Relaxed surfaces of Ga2AsSe (P4/mmm)

Miller indices refer to the conventional cell with roughly a = 3.8 Å, c = 5.3 Å. A slab's termination, or an adsorbate's site, needn't be the most stable one. Unless it was free, the lattice is the bulk crystal's, which may come from another functional.

A (001) slab (3 As, 6 Ga and 3 Se atoms), relaxed in r2SCAN+rVV10 with the first 4 atoms held:
12
Lattice="3.7981 0 0 0 3.7981 0 0 0 27.2735" pbc="T T F"
Ga 0 0 12.303
Se 1.899 1.899 12.303
As 0 0 14.97
Ga 1.899 1.899 14.97
Se 1.899 1.899 6.723
Ga 0 0 7.117
Ga 1.899 1.899 9.481
As 0 0 9.661
Se 1.899 1.899 17.581
Ga 0 0 17.725
Ga 1.899 1.899 20.218
As 0 0 20.298

A (101) slab (5 As, 10 Ga and 5 Se atoms), relaxed in r2SCAN+rVV10 with the first 8 atoms held:
20
Lattice="3.7981 0 0 0 6.5476 0 0 0 27.8621" pbc="T T F"
Se 1.899 3.243 11.611
As 0 6.517 11.611
Ga 0 2.141 13.158
Ga 1.899 5.415 13.158
Se 1.899 1.04 14.705
As 0 4.313 14.705
Ga 1.899 3.212 16.251
Ga 0 6.485 16.251
Ga 0 0.252 6.837
Ga 1.899 3.047 6.974
Se 1.899 5.438 8.372
As 0 2.215 8.682
Ga 0 4.413 10.011
Ga 1.899 1.069 10.062
As 0 2.107 17.452
Se 1.899 5.404 17.58
Ga 0 2.193 19.898
Ga 1.899 5.297 20.067
Se 1.899 1.023 20.889
As 0 4.262 21.098

A (210) slab (14 As, 28 Ga and 14 Se atoms), relaxed in r2SCAN+rVV10 with the first 20 atoms held:
56
Lattice="8.4929 0 0 0 10.6668 0 0 0 25.8301" pbc="T T F"
Ga 5.096 0 11.216
As 5.096 2.667 11.216
Ga 5.096 5.333 11.216
As 5.096 8 11.216
Se 7.644 0 12.066
Ga 7.644 2.667 12.066
Se 7.644 5.333 12.066
Ga 7.644 8 12.066
Ga 1.699 0 12.915
As 1.699 2.667 12.915
Ga 1.699 5.333 12.915
As 1.699 8 12.915
Se 4.246 0 13.764
Ga 4.246 2.667 13.764
Se 4.246 5.333 13.764
Ga 4.246 8 13.764
Ga 6.794 0 14.614
As 6.794 2.667 14.614
Ga 6.794 5.333 14.614
As 6.794 8 14.614
As 3.702 7.129 6.723
Se 1.569 10.504 6.762
As 4.409 2.755 7.105
Ga 1.765 8.234 7.51
Ga 3.547 0.637 7.92
Ga 3.741 4.984 7.872
Se 5.748 10.236 8.136
Se 6.185 5.567 8.493
Ga 5.072 7.95 8.671
Ga 6.07 2.894 8.879
Ga 0.142 0.077 9.105
As 0.23 7.943 9.332
As 8.48 2.707 9.486
Ga 0.02 5.327 9.553
Se 2.704 5.306 10.15
Se 2.636 0.037 10.256
Ga 2.557 2.686 10.487
Ga 2.467 8.01 10.547
Ga 0.931 2.677 15.284
Ga 0.84 8.019 15.343
Se 0.761 5.371 15.574
Se 0.693 10.639 15.68
As 3.41 8.04 16.344
Ga 3.377 10.661 16.277
As 3.167 2.609 16.498
Ga 3.255 5.41 16.725
Ga 5.82 8.228 16.951
Ga 6.818 2.616 17.159
Se 5.706 0.234 17.337
Se 6.142 4.903 17.694
Ga 8.343 5.971 17.91
Ga 8.149 10.317 17.958
Ga 1.632 2.901 18.32
As 7.481 8.088 18.725
As 8.188 1.796 19.107
Se 1.828 5.171 19.068

A (321) slab (10 As, 20 Ga and 10 Se atoms), relaxed in r2SCAN+rVV10 with the first 16 atoms held:
40
Lattice="7.5695 0 0 -1.9595 9.8354 0 0 0 23.7578" pbc="T T F"
Ga -0.054 8.748 10.07
Ga 3.731 8.748 10.07
Se 1.852 6.928 10.587
As 5.637 6.928 10.587
Ga -0.027 5.108 11.104
Ga 3.758 5.108 11.104
As 1.879 3.287 11.621
Se 5.664 3.287 11.621
Ga 0 1.467 12.137
Ga 3.785 1.467 12.137
Se -0.054 9.482 12.654
As 3.731 9.482 12.654
Ga 1.852 7.661 13.171
Ga 5.637 7.661 13.171
As -0.027 5.841 13.687
Se 3.758 5.841 13.687
Ga 5.528 9.765 6.815
Se -0.129 7.897 7.195
As 3.76 7.768 7.38
Ga 1.874 9.248 7.442
Ga 1.953 6.081 8.065
Se 3.794 4.213 8.184
Ga 5.679 6.067 8.201
As 0.05 4.346 8.512
Ga 5.709 2.652 9.169
Ga 1.927 2.674 9.253
As 3.799 0.83 9.431
Se 0.033 0.763 9.485
As 4.442 2.342 14.659
Ga 6.344 3.905 14.891
Ga 5.085 0.014 15.143
Ga -0.897 9.642 15.162
Se 0.694 2.269 15.391
Ga 2.704 3.527 15.793
Ga 0.677 6.316 16.019
Ga 4.301 6.501 16.102
Se 1.082 8.828 16.255
As 4.823 8.856 16.515
Se 6.226 5.236 16.988
As 2.502 5.374 17.299

A (211) slab (14 As, 28 Ga and 14 Se atoms), relaxed in r2SCAN+rVV10 with the first 20 atoms held:
56
Lattice="7.5695 0 0 3.7042 12.5604 0 0 0 25.2694" pbc="T T F"
Ga 3.785 2.297 11.016
Ga 7.569 2.297 11.016
Ga 5.637 8.577 11.016
Ga 9.422 8.577 11.016
Se 1.906 0.586 11.825
As 5.691 0.586 11.825
Se 3.758 6.867 11.825
As 7.543 6.867 11.825
Ga 1.879 5.156 12.635
Ga 5.664 5.156 12.635
Ga 3.731 11.436 12.635
Ga 7.516 11.436 12.635
As 3.785 3.446 13.444
Se 7.569 3.446 13.444
As 5.637 9.726 13.444
Se 9.422 9.726 13.444
Ga 1.906 1.735 14.253
Ga 5.691 1.735 14.253
Ga 3.758 8.015 14.253
Ga 7.543 8.015 14.253
Se 4.155 4.248 6.487
As 8.823 10.251 6.458
Se 7.906 2.237 6.587
Ga 5.863 2.808 7.685
Ga 2.362 2.87 7.699
Ga 7.203 8.897 7.769
Se 8.738 7.004 7.875
Ga 2.876 9.047 7.922
As 4.974 7.904 8.528
Ga 8.808 11.611 8.517
As 4.14 1.299 8.611
Ga 4.219 5.53 8.598
Ga 5.157 12.207 9.228
Se 6.116 4.29 9.694
As 2.453 4.175 9.823
Ga 8.111 5.687 9.764
Se 7.077 10.362 9.942
As 10.639 10.615 9.866
Se 7.954 12.511 15.327
As 8.874 6.138 15.447
As 4.393 12.257 15.404
Ga 3.216 4.626 15.506
Se 5.212 6.023 15.575
Ga 9.874 10.665 16.041
As 6.353 2.408 16.741
Ga 7.108 4.783 16.671
As 7.187 9.013 16.658
Ga 6.224 11.262 16.752
Ga 0.882 1.265 17.348
Se 2.59 3.308 17.394
Ga 4.124 1.416 17.5
Ga 8.966 7.442 17.57
Ga 5.464 7.504 17.585
Se 3.421 8.075 18.683
As 2.504 0.062 18.812
Se 7.172 6.064 18.782

A (321) slab (20 As, 40 Ga and 20 Se atoms), relaxed in r2SCAN+rVV10 with the first 28 atoms held:
80
Lattice="7.5695 0 0 3.6505 19.6708 0 0 0 24.2745" pbc="T T F"
Ga 3.758 5.108 10.587
Ga 7.543 5.108 10.587
Ga 5.583 14.943 10.587
Ga 9.368 14.943 10.587
As 1.879 3.287 11.104
Se 5.664 3.287 11.104
Se 3.704 13.123 11.104
As 7.489 13.123 11.104
Ga 3.785 1.467 11.621
Ga 7.569 1.467 11.621
Ga 5.61 11.302 11.621
Ga 9.395 11.302 11.621
As 3.731 9.482 12.137
Se 7.516 9.482 12.137
Se 5.556 19.317 12.137
As 9.341 19.317 12.137
Ga 1.852 7.661 12.654
Ga 5.637 7.661 12.654
Ga 3.677 17.497 12.654
Ga 7.462 17.497 12.654
Se 3.758 5.841 13.171
As 7.543 5.841 13.171
As 5.583 15.676 13.171
Se 9.368 15.676 13.171
Ga 1.879 4.02 13.687
Ga 5.664 4.02 13.687
Ga 3.704 13.856 13.687
Ga 7.489 13.856 13.687
Se 3.861 5.349 6.536
As 9.201 17.296 6.483
Se 7.692 7.656 6.629
Ga 1.792 6.031 7.541
Se 9.018 13.889 7.55
Ga 5.878 6.136 7.572
Ga 7.488 15.798 7.583
As 5.3 14.59 7.816
Ga 3.272 15.961 7.761
As 7.637 4.316 8.028
Ga 3.836 12.316 8.415
Ga 8.833 18.74 8.391
Ga 5.541 2.504 8.455
Se 5.798 10.573 8.63
Ga 1.493 2.374 8.703
Ga 7.772 12.165 8.83
As 3.468 0.775 8.937
Ga 7.611 8.686 8.922
Se 7.303 0.503 8.959
As 9.49 10.412 9.104
Ga 5.482 18.646 9.734
Se 2.073 6.965 9.829
Ga 3.916 8.839 9.791
As 5.792 7.036 9.864
Se 7.68 16.916 9.921
As 3.853 16.718 10.134
As 9.219 12.081 14.14
As 3.63 2.092 14.411
Se 7.348 2.163 14.446
Se 5.392 11.882 14.353
Ga 5.505 0.289 14.483
Ga 7.59 10.153 14.541
As 3.582 18.387 15.17
As 5.953 8.353 15.338
Se 2.119 8.625 15.316
Ga 1.81 0.442 15.353
Ga 5.3 16.634 15.444
Ga 7.928 6.754 15.572
Se 7.274 18.226 15.645
Ga 3.88 6.624 15.819
Ga 4.239 10.059 15.884
Ga 9.236 16.483 15.86
As 1.785 4.812 16.247
Ga 9.8 12.838 16.513
As 7.772 14.209 16.458
Ga 3.543 2.992 16.702
Ga 7.629 3.097 16.734
Ga 5.584 13.001 16.692
Se 4.054 14.91 16.725
Se 1.73 1.472 17.645
Se 5.561 3.779 17.738
As 3.871 11.503 17.791

A (212) slab (16 As, 32 Ga and 16 Se atoms), relaxed in r2SCAN+rVV10 with the first 20 atoms held:
64
Lattice="9.2816 0 0 3.1523 11.5722 0 0 0 25.4011" pbc="T T F"
Ga 3.087 5.41 11.268
Se 7.727 5.41 11.268
Se 4.663 11.196 11.268
Ga 9.304 11.196 11.268
Ga 3.065 1.694 11.984
As 7.705 1.694 11.984
As 4.641 7.48 11.984
Ga 9.282 7.48 11.984
Se 4.619 3.763 12.701
Ga 9.26 3.763 12.701
Ga 6.195 9.549 12.701
Se 10.836 9.549 12.701
As 4.597 0.047 13.417
Ga 9.238 0.047 13.417
Ga 6.173 5.833 13.417
As 10.814 5.833 13.417
Se 1.51 2.117 14.133
Ga 6.151 2.117 14.133
Ga 3.087 7.903 14.133
Se 7.727 7.903 14.133
Se 2.14 4.122 6.599
As 8.152 6.82 6.763
Se 4.409 7.768 6.751
Ga 6.549 0.528 7.285
As 1.693 0.201 7.475
Ga 3.524 9.802 7.638
Ga 9.358 4.938 7.705
Ga 3.15 6.005 7.795
Se 8.029 2.888 8.203
Ga 6.339 6.904 8.456
Ga 9.19 8.304 8.482
Ga 3.401 3.029 8.606
As 10.819 10.131 8.907
Ga 6.296 10.781 9.161
As 4.844 5.018 9.308
Se 4.85 1.022 9.375
Ga 0.455 1.353 9.382
Se 10.634 6.421 9.411
As 7.247 8.701 10.009
Ga 6.706 3.375 10.321
As 1.784 3.14 10.494
Ga 3.125 9.162 10.818
Ga 3.048 4.151 14.583
As 4.39 10.173 14.907
Ga 8.749 9.938 15.08
As 8.208 4.612 15.393
Ga 2.566 0.387 16.019
Se 7.452 0.719 16.026
Se 4.821 6.892 15.991
As 10.611 8.295 16.093
Ga 9.159 2.532 16.241
As 4.636 3.182 16.494
Ga 12.054 10.284 16.795
Ga 6.265 5.009 16.919
Ga 9.115 6.409 16.945
Se 7.425 10.425 17.198
Ga 3.024 7.308 17.607
Ga 6.096 8.375 17.696
Ga 2.649 3.511 17.763
As 1.328 1.539 17.926
Ga 5.754 1.213 18.116
As 7.303 6.492 18.638
Se 1.764 5.544 18.65
Se 4.033 9.191 18.802

A (212) slab (24 As, 48 Ga and 24 Se atoms), relaxed in r2SCAN+rVV10 with the first 20 atoms held:
96
Lattice="9.2816 0 0 3.1523 11.5722 0 0 0 31.1317" pbc="T T F"
Se 1.51 2.117 14.133
Ga 6.151 2.117 14.133
Ga 3.087 7.903 14.133
Se 7.727 7.903 14.133
Ga 3.065 4.187 14.85
As 7.705 4.187 14.85
As 4.641 9.973 14.85
Ga 9.282 9.973 14.85
Ga 3.043 0.47 15.566
Se 7.684 0.47 15.566
Se 4.619 6.257 15.566
Ga 9.26 6.257 15.566
As 4.597 2.54 16.282
Ga 9.238 2.54 16.282
Ga 6.173 8.326 16.282
As 10.814 8.326 16.282
Se 1.51 4.61 16.998
Ga 6.151 4.61 16.998
Ga 3.087 10.396 16.998
Se 7.727 10.396 16.998
Se 1.841 4.382 6.685
As 7.796 7.037 6.677
Ga 6.185 0.911 6.799
Se 3.863 8.152 6.845
As 1.014 0.298 7.73
Ga 9.001 5.229 7.758
Ga 2.84 6.28 7.883
Se 7.786 3.178 8.216
Ga 5.872 7.218 8.24
Ga 8.759 8.477 8.438
Ga 2.989 9.879 8.44
Ga 3.091 3.348 8.618
As 9.933 10.581 8.606
Se 4.499 1.386 8.882
Ga 5.993 11.082 9.095
As 4.634 5.235 9.267
Ga 9.385 1.719 9.543
Se 10.311 6.709 9.469
As 6.802 8.876 9.882
Ga 6.47 3.491 10.396
As 1.738 3.273 10.646
Ga 3.457 9.067 10.703
Ga 9.569 11.3 11.029
Se 7.655 5.54 11.23
Ga 3.235 5.454 11.407
Se 4.753 11.22 11.38
As 7.871 1.668 11.577
Ga 3.07 1.729 12.087
Ga 9.401 7.39 12.077
As 4.58 7.498 12.239
Se 10.874 9.58 12.382
Ga 9.206 3.953 12.64
Ga 6.253 9.548 12.563
Se 4.685 3.748 12.662
As 4.775 0.021 12.993
Ga 6.313 5.791 13.326
Ga 9.203 0.085 13.442
As 10.855 5.785 13.423
As 1.447 0.942 17.709
Ga 3.099 6.642 17.69
Ga 5.989 0.936 17.806
As 7.527 6.706 18.139
Ga 3.097 2.774 18.492
Se 7.618 2.979 18.469
Ga 9.202 8.752 18.569
Se 4.58 8.719 18.75
As 10.875 10.801 18.893
Ga 9.232 4.998 19.045
Ga 6.053 10.91 19.055
As 4.432 5.059 19.555
Ga 9.067 1.273 19.724
Se 10.702 7.079 19.752
Se 4.647 1.187 19.901
Ga 5.885 7 20.103
Ga 2.716 9.232 20.429
As 1.283 3.454 20.485
Ga 5.832 3.236 20.736
As 8.653 9.423 21.249
Ga 2.917 5.008 21.589
Se 1.991 0.018 21.663
As 7.668 1.492 21.865
Ga 9.462 7.217 22.037
Se 7.803 5.341 22.25
Ga 9.212 3.379 22.513
As 5.521 7.718 22.526
Ga 3.184 8.42 22.692
Ga 6.696 9.822 22.693
Se 4.517 3.549 22.916
Ga 9.583 11.081 22.892
Ga 0.181 0.447 23.248
Ga 3.301 1.498 23.373
As 2.007 6.429 23.402
Ga 6.117 5.816 24.333
Se 11.592 10.147 24.287
Se 1.18 2.345 24.447
As 7.658 11.262 24.455

A (110) slab (6 As, 12 Ga and 6 Se atoms), relaxed in r2SCAN+rVV10:
24
Lattice="5.3334 0 0 0 5.3714 0 0 0 27.3684" pbc="T T F"
As 2.667 0 6.94
Se 0 2.686 6.868
Ga 0 0 7.068
Ga 2.667 2.686 7.193
Ga 2.667 0 9.535
Ga 0 2.686 9.533
Se 0 0 9.704
As 2.667 2.686 9.772
As 2.667 0 12.332
Se 0 2.686 12.326
Ga 0 0 12.385
Ga 2.667 2.686 12.411
Se 0 0 15.043
Ga 2.667 0 14.957
Ga 0 2.686 14.984
As 2.667 2.686 15.036
As 2.667 0 17.597
Se 0 2.686 17.665
Ga 0 0 17.835
Ga 2.667 2.686 17.833
Ga 2.667 0 20.176
Ga 0 2.686 20.3
As 2.667 2.686 20.429
Se 0 0 20.5
